Relaxed structures: Sr2BiF2

In Sr2BiF2, every F atom was replaced by H, O, Cl or Br. Each began in the structure of Sr2BiF2, and the atoms and the lattice relaxed within its symmetry.

Sr2BiF2 (I4/mmm), relaxed in GAM (VASP):
{"group": "I4/mmm", "cell": {"a": 4.177, "c": 14.615}, "sites": [["Bi", "2a", 0, 0, 0], ["F", "4d", 0, 0.5, 0.25], ["Sr", "4e", 0, 0, 0.3457]]}

Sr2BiF2 (I4/mmm), relaxed in HSE06 (our DFT code):
{"group": "I4/mmm", "cell": {"a": 4.069, "c": 14.478}, "sites": [["Bi", "2a", 0, 0, 0], ["F", "4d", 0, 0.5, 0.25], ["Sr", "4e", 0, 0, 0.3475]]}

Sr2BiH2 (I4/mmm), relaxed in PBEsol (our DFT code):
{"group": "I4/mmm", "cell": {"a": 4.013, "c": 14.054}, "sites": [["Bi", "2a", 0, 0, 0], ["H", "4d", 0, 0.5, 0.25], ["Sr", "4e", 0, 0, 0.3477]]}

Sr2BiH2 (I4/mmm), relaxed in HSE06 (our DFT code):
{"group": "I4/mmm", "cell": {"a": 4.056, "c": 14.3}, "sites": [["Bi", "2a", 0, 0, 0], ["H", "4d", 0, 0.5, 0.25], ["Sr", "4e", 0, 0, 0.3476]]}

Sr2BiO2 (I4/mmm), unstable to distortion according to a learned potential, relaxed in r2SCAN (our DFT code):
{"group": "I4/mmm", "cell": {"a": 4.43, "c": 12.022}, "sites": [["Bi", "2a", 0, 0, 0], ["O", "4d", 0, 0.5, 0.25], ["Sr", "4e", 0, 0, 0.3272]]}

Sr2BiO2 (I4/mmm), unstable to distortion according to a learned potential, relaxed in PBEsol (our DFT code):
{"group": "I4/mmm", "cell": {"a": 4.387, "c": 11.735}, "sites": [["Bi", "2a", 0, 0, 0], ["O", "4d", 0, 0.5, 0.25], ["Sr", "4e", 0, 0, 0.3287]]}

Sr2BiO2 (I4/mmm), unstable to distortion according to a learned potential, relaxed in HSE06 (our DFT code):
{"group": "I4/mmm", "cell": {"a": 4.432, "c": 12.099}, "sites": [["Bi", "2a", 0, 0, 0], ["O", "4d", 0, 0.5, 0.25], ["Sr", "4e", 0, 0, 0.3245]]}

Sr2BiCl2 (I4/mmm), relaxed in PBEsol (our DFT code):
{"group": "I4/mmm", "cell": {"a": 4.48, "c": 15.561}, "sites": [["Bi", "2a", 0, 0, 0], ["Cl", "4d", 0, 0.5, 0.25], ["Sr", "4e", 0, 0, 0.3654]]}

Sr2BiCl2 (I4/mmm), relaxed in HSE06 (our DFT code):
{"group": "I4/mmm", "cell": {"a": 4.549, "c": 15.807}, "sites": [["Bi", "2a", 0, 0, 0], ["Cl", "4d", 0, 0.5, 0.25], ["Sr", "4e", 0, 0, 0.3645]]}

Sr2BiBr2 (I4/mmm), unstable to distortion according to a learned potential, relaxed in PBEsol (our DFT code):
{"group": "I4/mmm", "cell": {"a": 4.68, "c": 15.927}, "sites": [["Bi", "2a", 0, 0, 0], ["Br", "4d", 0, 0.5, 0.25], ["Sr", "4e", 0, 0, 0.3697]]}

Sr2BiBr2 (I4/mmm), unstable to distortion according to a learned potential, relaxed in GAM (VASP):
{"group": "I4/mmm", "cell": {"a": 4.909, "c": 16.392}, "sites": [["Bi", "2a", 0, 0, 0], ["Br", "4d", 0, 0.5, 0.25], ["Sr", "4e", 0, 0, 0.3671]]}

Sr2BiBr2 (I4/mmm), unstable to distortion according to a learned potential, relaxed in HSE06 (our DFT code):
{"group": "I4/mmm", "cell": {"a": 4.755, "c": 16.206}, "sites": [["Bi", "2a", 0, 0, 0], ["Br", "4d", 0, 0.5, 0.25], ["Sr", "4e", 0, 0, 0.3686]]}

Sr2BiH2 (I4/mmm), held on the lattice of Sr2BiF2, relaxed in r2SCAN (our DFT code):
{"group": "I4/mmm", "cell": {"a": 4.068, "c": 14.385}, "sites": [["Bi", "2a", 0, 0, 0], ["H", "4d", 0, 0.5, 0.25], ["Sr", "4e", 0, 0, 0.3479]]}

Sr2BiH2 (I4/mmm), held on the lattice of Sr2BiF2, relaxed in PBEsol (our DFT code):
{"group": "I4/mmm", "cell": {"a": 4.027, "c": 14.296}, "sites": [["Bi", "2a", 0, 0, 0], ["H", "4d", 0, 0.5, 0.25], ["Sr", "4e", 0, 0, 0.3477]]}

Sr2BiH2 (I4/mmm), held on the lattice of Sr2BiF2, relaxed in HSE06 (our DFT code):
{"group": "I4/mmm", "cell": {"a": 4.07, "c": 14.476}, "sites": [["Bi", "2a", 0, 0, 0], ["H", "4d", 0, 0.5, 0.25], ["Sr", "4e", 0, 0, 0.3476]]}
